Relaxed structures: amorphous Hf50Ti45La5 oxide

A learned potential made each cell by melting and quenching, and DFT then relaxed it at 0 K.

A cell of the glass, with its volume free (Hf17La2O67Ti15), relaxed in r2SCAN+rVV10:
101
Lattice="10.776 0 0 0 10.776 0 0 0 10.776" pbc="T T T"
O 7.057 4.377 0.049
O 8.139 0.345 0.062
Hf 7.86 9.084 0.232
Ti 1.316 1.458 0.292
O 9.924 4.032 0.374
O 1.723 10.489 0.657
O 4.346 0.522 0.766
Hf 8.491 5.574 0.785
O 10.365 1.407 1.024
O 2.379 5.363 1.039
O 2.079 8.063 0.967
Ti 3.708 6.777 1.151
O 9.875 9.367 1.212
Ti 3.447 9.724 1.182
O 6.379 9.725 1.339
Hf 6.487 0.948 1.362
O 10.407 6.615 1.359
O 2.221 2.536 1.477
Hf 4.075 3.819 1.529
O 7.891 7.403 1.463
O 5.558 2.656 1.863
O 4.905 5.606 1.892
O 4.416 8.299 1.958
Hf 9.678 3.093 2.149
Ti 1.111 5.882 2.263
O 8.227 1.599 2.508
O 8.521 4.636 2.542
Hf 9.799 0.131 2.654
Hf 9.585 7.959 2.849
O 0.433 4.299 2.946
O 2.841 10.166 2.985
O 8.256 9.63 3.205
O 3.075 4.19 3.284
O 2.685 6.703 3.268
O 0.167 1.78 3.407
Ti 1.872 2.776 3.434
O 5.921 0.24 3.494
La 6.219 8.019 3.495
O 0.227 9.457 3.463
O 0.321 6.955 3.803
O 3.304 1.769 4.043
Hf 1.943 8.511 4.003
Ti 4.201 0.116 4.125
O 8.354 7.101 4.14
Ti 7.49 0.146 4.721
Ti 3.372 5.406 4.675
O 9.335 0.455 4.779
O 4.059 9.048 4.774
O 4.925 6.306 4.988
O 1.494 3.099 5.167
La 9.648 5.585 5.232
Hf 10.755 1.666 5.56
O 4.145 3.896 5.704
O 6.945 9.471 5.669
O 7.051 1.567 5.774
O 4.226 0.536 5.921
O 9.538 3.261 5.858
O 2.091 5.864 5.854
O 1.705 8.671 5.916
O 7.358 4.853 5.959
Ti 3.26 2.241 6.104
O 1.731 0.735 6.204
Hf 5.548 5.433 6.737
Hf 3.361 9.488 6.707
Hf 7.748 3.075 6.777
O 8.652 7.812 7.232
O 10.305 1.033 7.396
O 1.879 2.785 7.501
O 10.629 5.64 7.523
O 5.948 7.177 7.531
Ti 7.173 9.041 7.53
Hf 2.001 6.261 7.819
O 3.407 7.766 7.823
O 4.221 2.196 7.87
O 3.758 5.094 7.94
O 5.195 9.792 7.932
O 6.285 3.929 8.031
Ti 1.321 1.01 8.138
O 8.065 10.464 8.136
O 2.664 10.503 8.308
Ti 9.749 7.167 8.49
O 8.703 2.848 8.614
Ti 3.104 3.546 8.754
O 0.857 7.611 8.932
Ti 4.915 7.992 9.053
Hf 9.286 0.912 9.234
Hf 10.363 4.153 9.153
O 1.579 4.694 9.201
Hf 4.35 0.459 9.378
O 0.266 2.253 9.517
O 9.074 5.765 9.532
O 6.754 8.464 9.477
O 0.249 10.595 9.461
O 2.633 1.7 9.712
Ti 6.081 3.389 9.758
O 9.458 8.395 9.814
O 6.082 1.563 9.989
O 4.031 9.32 10.14
O 4.424 6.732 10.233
O 4.316 3.739 10.258
Hf 0.584 8.888 10.575

A cell of the glass, with its volume free (Hf17La2O67Ti15), relaxed in r2SCAN+rVV10:
101
Lattice="10.6417 0 0 0 10.6417 0 0 0 10.6417" pbc="T T T"
O 1.213 3.742 0.11
O 5.473 8.13 0.106
Ti 5.568 9.957 0.054
Ti 8.994 7.195 0.164
Ti 2.857 4.757 0.274
O 7.583 5.782 0.318
O 7.511 3.072 0.479
O 3.987 6.188 0.524
O 9.446 4.274 0.873
O 7.289 10.427 1.117
O 0.155 1.786 1.26
Hf 5.922 6.586 1.35
O 10.159 6.851 1.427
O 9.928 9.873 1.426
O 5.411 1.913 1.535
O 7.726 7.909 1.482
Ti 1.598 0.374 1.635
O 5.804 4.569 1.793
Ti 7.889 4.246 1.923
O 2.405 9.335 1.898
Hf 0.394 3.665 1.999
O 5.086 10.114 2.042
O 2.268 4.62 2.106
O 2.763 1.381 2.479
Ti 6.951 9.288 2.58
Ti 4.57 1.276 2.925
O 5.48 7.897 2.891
Ti 3.765 8.899 3.015
O 7.323 5.867 3.089
Hf 9.189 6.826 3.225
Ti 9.8 9.838 3.173
O 9.634 4.69 3.265
O 7.364 3.205 3.413
O 8.194 0.292 3.511
O 0.5 0.372 3.488
O 0.04 8.245 3.728
O 4.283 3.096 3.77
O 8.158 8.547 3.818
O 1.052 3.144 3.961
Ti 2.652 4.453 3.98
Hf 5.829 4.66 4.013
O 4.088 5.697 4.114
O 3.902 10.267 4.17
O 5.781 1.216 4.436
Ti 7.642 1.704 4.515
O 1.366 5.67 4.512
O 3.049 7.978 4.559
O 9.419 2.372 5.037
Hf 0.766 1.351 5.239
O 9.6 6.421 5.195
Hf 10.262 4.416 5.344
Hf 0.944 7.49 5.453
O 2.678 1.187 5.675
O 5.983 3.579 5.737
O 3.013 3.854 5.736
O 6.032 6.069 5.713
Hf 4.414 2.228 5.803
Ti 4.204 6.881 5.848
O 1.203 9.595 5.789
Hf 3.243 9.715 6.057
O 7.44 1.58 6.41
O 4.882 8.399 6.549
O 0.623 3.06 6.577
La 7.946 7.35 6.736
O 7.629 9.489 6.684
O 10.334 0.611 6.827
O 8.814 4.219 6.874
O 2.528 7.619 6.855
O 0.831 5.544 6.955
O 4.716 0.491 7.062
O 10.42 7.905 7.206
Hf 9.193 2.233 7.297
Hf 5.824 4.65 7.436
O 4.088 5.695 7.425
Hf 2.263 4.084 7.563
Hf 6.693 0.149 7.691
O 4.207 2.99 7.726
O 2.418 10.312 7.914
Hf 0.525 9.707 7.958
O 7.111 5.898 8.343
Ti 0.597 6.623 8.503
O 1.905 2.393 8.627
O 8.213 1.046 8.746
Hf 3.516 1.118 8.913
O 6.601 3.509 8.928
O 9.825 3.003 9.134
O 2.128 5.527 9.208
La 3.649 7.664 9.163
O 1.31 8.131 9.25
O 9.733 6.024 9.365
O 6.889 9.675 9.385
O 10.579 0.314 9.497
Hf 8.354 4.405 9.551
O 9.233 8.599 9.637
O 5.467 1.225 9.669
O 4.015 9.908 9.758
Ti 0.655 2.095 10.019
O 3.994 3.505 10.349
Hf 8.709 10.395 10.273
O 2.217 0.939 10.598
Ti 5.738 2.804 10.621

A cell of the glass, with its volume free (Hf16La2O65Ti15), relaxed in r2SCAN+rVV10:
98
Lattice="10.5136 0 0 0 10.5136 0 0 0 10.5136" pbc="T T T"
Ti 10.044 3.944 0.24
Hf 5.709 10.438 0.264
Hf 3.012 4.985 0.419
O 7.476 0.999 0.602
O 4.635 6.054 0.619
O 7.167 9.048 0.639
O 4.179 9.078 0.7
O 2.71 0.837 0.835
Hf 1.174 10.088 0.782
O 6.246 3.75 0.889
O 9.99 8.352 0.986
O 0.762 2.818 1.143
O 8.862 3.069 1.349
O 10.144 5.55 1.343
Ti 0.75 7.09 1.49
O 3.579 3.478 1.644
Hf 8.699 10.054 1.636
O 7.69 6.363 1.716
O 1.925 8.586 1.903
O 5.278 1.134 1.995
Hf 5.873 5.617 2.073
Ti 3.389 1.716 2.194
Hf 7.061 2.362 2.282
O 2.248 5.544 2.298
O 0.174 0.294 2.368
Ti 10.32 2.217 2.566
O 5.421 7.517 2.754
Hf 3.794 8.771 2.791
O 8.528 1.162 2.962
Hf 8.973 5.666 3.205
O 1.923 2.472 3.341
O 7.081 4.208 3.262
O 0.165 7.03 3.337
Ti 2.963 4.223 3.42
O 8.179 9.119 3.42
O 3.169 0.223 3.539
O 9.844 3.886 3.521
O 4.632 5.09 3.673
Ti 6.726 8.215 3.947
O 5.383 9.602 3.944
O 4.258 2.71 4.049
O 2.922 7.626 4.187
O 10.498 1.776 4.541
O 6.619 1.967 4.484
O 7.337 6.527 4.451
Ti 1.506 6.67 4.61
Hf 4.934 0.847 4.75
O 1.834 4.841 4.808
Ti 1.795 1.118 4.923
Hf 5.809 3.907 4.946
O 9.788 5.762 5.171
La 8.914 0.407 5.371
Hf 10.45 3.718 5.488
O 1.068 10.125 5.522
O 6.642 8.363 5.882
O 3.321 1.084 5.974
O 7.295 4.603 6.112
O 5.012 5.654 6.22
O 9.528 8.643 6.179
O 1.34 2.542 6.385
O 1.267 7.202 6.419
O 9.007 2.698 6.473
Ti 6.647 6.481 6.51
O 5.655 0.253 6.595
Ti 9.76 6.961 6.61
O 4.876 3.034 6.827
O 10.477 4.8 7.386
Hf 0.885 9.286 7.417
O 2.559 4.596 7.515
O 8.277 6.337 7.519
Ti 6.323 9.226 7.565
O 10.165 0.278 7.707
Ti 4.397 4.56 7.654
O 2.957 9.639 7.651
Hf 8.357 4.128 7.838
Hf 4.057 0.887 7.868
O 6.212 7.491 8.142
Ti 1.335 3.054 8.184
Hf 1.431 6.094 8.438
O 10.433 7.523 8.414
O 7.713 9.971 8.38
O 6.301 4.733 8.515
O 3.289 7.017 8.496
O 2.438 1.789 8.673
O 7.498 2.531 8.816
O 4.987 9.692 8.924
Hf 8.895 1.044 9.065
O 10.124 2.713 9.07
Ti 3.39 8.592 9.321
O 5.176 1.544 9.547
O 4.144 3.982 9.471
O 1.63 9.197 9.521
Ti 5.942 3.299 9.681
O 1.345 4.426 9.687
O 8.851 4.946 9.678
La 8.213 7.177 9.956
O 9.872 0.142 10.493
O 1.775 6.677 10.47

A cell of the glass, with its volume free (Hf17La2O67Ti15), relaxed in r2SCAN+rVV10:
101
Lattice="10.6699 0 0 0 10.6699 0 0 0 10.6699" pbc="T T T"
O 9.177 2.119 0.335
O 4.992 3.868 0.282
O 2.295 3.498 0.421
O 8.703 8.866 0.446
O 3.574 1.251 0.483
O 0.728 6.981 0.459
O 0.545 0.513 0.746
Hf 0.442 2.602 0.728
Hf 9.199 0.019 0.834
O 7.344 4.349 0.921
Hf 2.037 5.408 1.059
O 0.079 4.519 1.301
Hf 8.962 5.502 1.272
Hf 5.648 5.536 1.408
O 7.319 6.858 1.485
O 4.435 7.257 1.517
O 5.376 9.846 1.703
Hf 3.72 2.654 1.882
O 2.041 9.103 2.115
O 7.887 0.615 2.186
O 5.713 2.427 2.254
O 3.726 4.742 2.329
Ti 0.632 7.789 2.259
Ti 1.276 0.04 2.41
O 1.536 2.074 2.479
O 9.589 7.119 2.495
O 10.244 9.851 2.575
O 1.575 6.332 2.826
Ti 4.686 8.686 2.888
Ti 6.987 1.714 3.242
O 8.472 5.033 3.261
O 6.03 5.823 3.485
Hf 7.781 7.216 3.481
O 3.546 1.798 3.81
O 6.292 8.615 3.891
O 3.687 9.774 3.985
O 3.819 7.299 4.083
O 0.55 8.195 4.234
O 1.052 0.245 4.32
O 6.051 0.648 4.367
Hf 3.859 5.329 4.432
O 7.836 2.86 4.528
Ti 1.775 2.315 4.598
Ti 7.132 4.623 4.603
Ti 10.174 9.866 4.645
O 2.192 4.138 4.654
O 8.592 8.67 4.736
O 5.311 3.869 4.816
O 8.737 0.457 4.931
O 10.623 2.763 4.901
Hf 2.386 8.339 5.004
Ti 7.103 9.915 5.144
La 0.036 5.27 5.197
O 8.186 6.35 5.276
Hf 4.133 0.603 5.427
Ti 9.139 2.172 5.958
O 2.017 6.567 5.962
O 2.509 1.732 6.161
O 5.586 10.004 6.3
O 4.338 5.599 6.367
O 10.49 9.272 6.378
O 2.943 9.681 6.381
O 7.071 4.576 6.461
O 9.382 3.842 6.84
Ti 8.618 7.802 6.766
O 5.151 1.822 6.851
Hf 5.234 3.836 6.953
O 7.807 9.596 6.953
O 10.225 1.208 7.236
O 9.761 6.306 7.252
O 7.83 1.744 7.419
Hf 2.864 5.983 7.835
Hf 6.417 0.339 7.913
Ti 8.202 4.987 7.895
O 7.421 6.958 7.855
Ti 10.338 10.153 8.031
O 3.561 4.03 8.106
O 4.131 7.588 8.302
O 1.608 7.79 8.358
Hf 2.966 9.307 8.359
O 1.106 5.203 8.523
O 4.28 0.228 8.615
O 9.443 8.427 8.583
La 2.632 2.119 8.734
O 6.274 4.345 8.662
O 1.311 10.452 8.708
Ti 9.342 2.095 8.913
Hf 0.089 6.776 9.095
O 8.47 3.709 9.241
O 9.147 0.255 9.354
O 0.419 2.52 9.361
O 6.422 9.504 9.457
O 6.301 1.518 9.821
Hf 7.608 7.848 9.852
O 8.915 6.151 9.951
O 3.13 6.044 10.135
Ti 6.56 3.353 10.166
O 5.937 6.608 10.2
Ti 4.31 7.419 10.207
O 3.628 9.139 10.348
Hf 5.014 10.663 10.628

A cell of the glass, with its volume free (Hf17La2O67Ti15), relaxed in r2SCAN+rVV10:
101
Lattice="10.685 0 0 0 10.685 0 0 0 10.685" pbc="T T T"
Hf 7.6 8.751 0.03
O 5.588 9.16 0.12
O 0.435 10.348 0.147
O 8.003 0.09 0.307
O 9.6 2.043 0.293
Ti 10.083 6.197 0.631
O 3.297 5.036 0.738
O 6.472 2.236 1.07
O 2.399 1.427 1.167
O 0.556 4.704 1.445
La 7.097 4.751 1.363
Hf 2.171 3.51 1.452
O 6.716 7.133 1.485
O 0.508 7.589 1.545
O 2.407 9.342 1.544
Ti 4.711 1.481 1.687
O 8.593 8.884 1.773
Hf 8.361 1.405 1.876
Hf 1.17 0.093 2.088
La 4.42 8.169 2.099
O 3.979 3.082 2.302
O 9.149 6.067 2.337
O 4.943 10.474 2.34
O 8.712 3.306 2.569
O 10.001 0.639 2.73
Ti 7.873 7.745 2.901
Hf 10.288 4.45 3.241
O 1.158 3.034 3.295
Ti 0.378 7.711 3.408
O 5.533 1.794 3.496
O 7.703 0.31 3.635
O 6.217 4.743 3.559
O 2.404 0.651 3.659
O 2.478 7.803 3.696
O 6.375 8.678 3.742
O 0.737 9.597 3.849
O 3.132 4.947 3.884
O 9.418 8.387 4.044
Ti 5.866 0.111 4.065
Hf 4.668 3.658 4.225
O 0.617 6.084 4.197
O 7.612 6.625 4.503
Hf 9.476 10.477 4.635
Ti 2.46 9.468 4.721
Ti 1.721 1.932 4.763
O 4.25 9.949 4.883
O 9.459 4.188 5.078
O 0.044 1.365 5.195
Hf 2.724 6.319 5.248
Hf 7.513 4.759 5.33
O 4.537 7.225 5.277
Ti 6.28 7.598 5.376
O 3.539 2.266 5.48
O 6.262 3.223 5.495
O 5.862 0.73 5.924
O 8.529 1.297 6.066
O 1.914 8.308 6.076
O 2.168 0.059 6.17
O 1.253 3.179 6.291
O 4.157 4.757 6.255
O 7.215 8.81 6.397
O 10.056 9.632 6.434
Ti 4.097 0.379 6.57
Hf 9.914 2.843 6.588
O 6.618 6.031 6.694
Ti 7.013 2.034 6.812
O 1.764 5.814 7.029
O 8.029 3.651 7.098
Hf 2.999 3.382 7.193
O 9.43 6.882 7.317
Ti 0.92 9.588 7.254
O 4.628 9.783 7.65
O 5.367 2.883 7.837
Ti 8.14 8.114 7.783
O 3.191 1.499 8.001
Hf 5.463 5.017 8.017
Ti 0.331 6.294 8.018
O 10.512 4.509 8.229
O 0.725 0.318 8.488
O 9.832 2.218 8.518
O 7.374 1.321 8.625
O 4.351 6.591 8.624
O 0.838 8.229 8.563
O 3.521 4.32 8.874
O 6.726 7.778 8.944
O 8.713 9.429 8.941
Hf 4.638 8.531 9.214
Hf 9.473 0.522 9.553
O 2.896 9.735 9.585
Hf 2.329 0.951 9.734
Hf 6.035 2.311 9.676
Ti 10.321 3.478 9.828
O 6.255 4.334 9.797
Ti 2.957 5.782 9.875
O 1.071 6.217 9.951
O 1.438 2.982 10.159
O 9.137 7.311 10.346
O 4.393 1.447 10.421
O 9.161 4.691 10.601
O 3.327 7.526 10.62
Hf 1.47 8.5 10.556
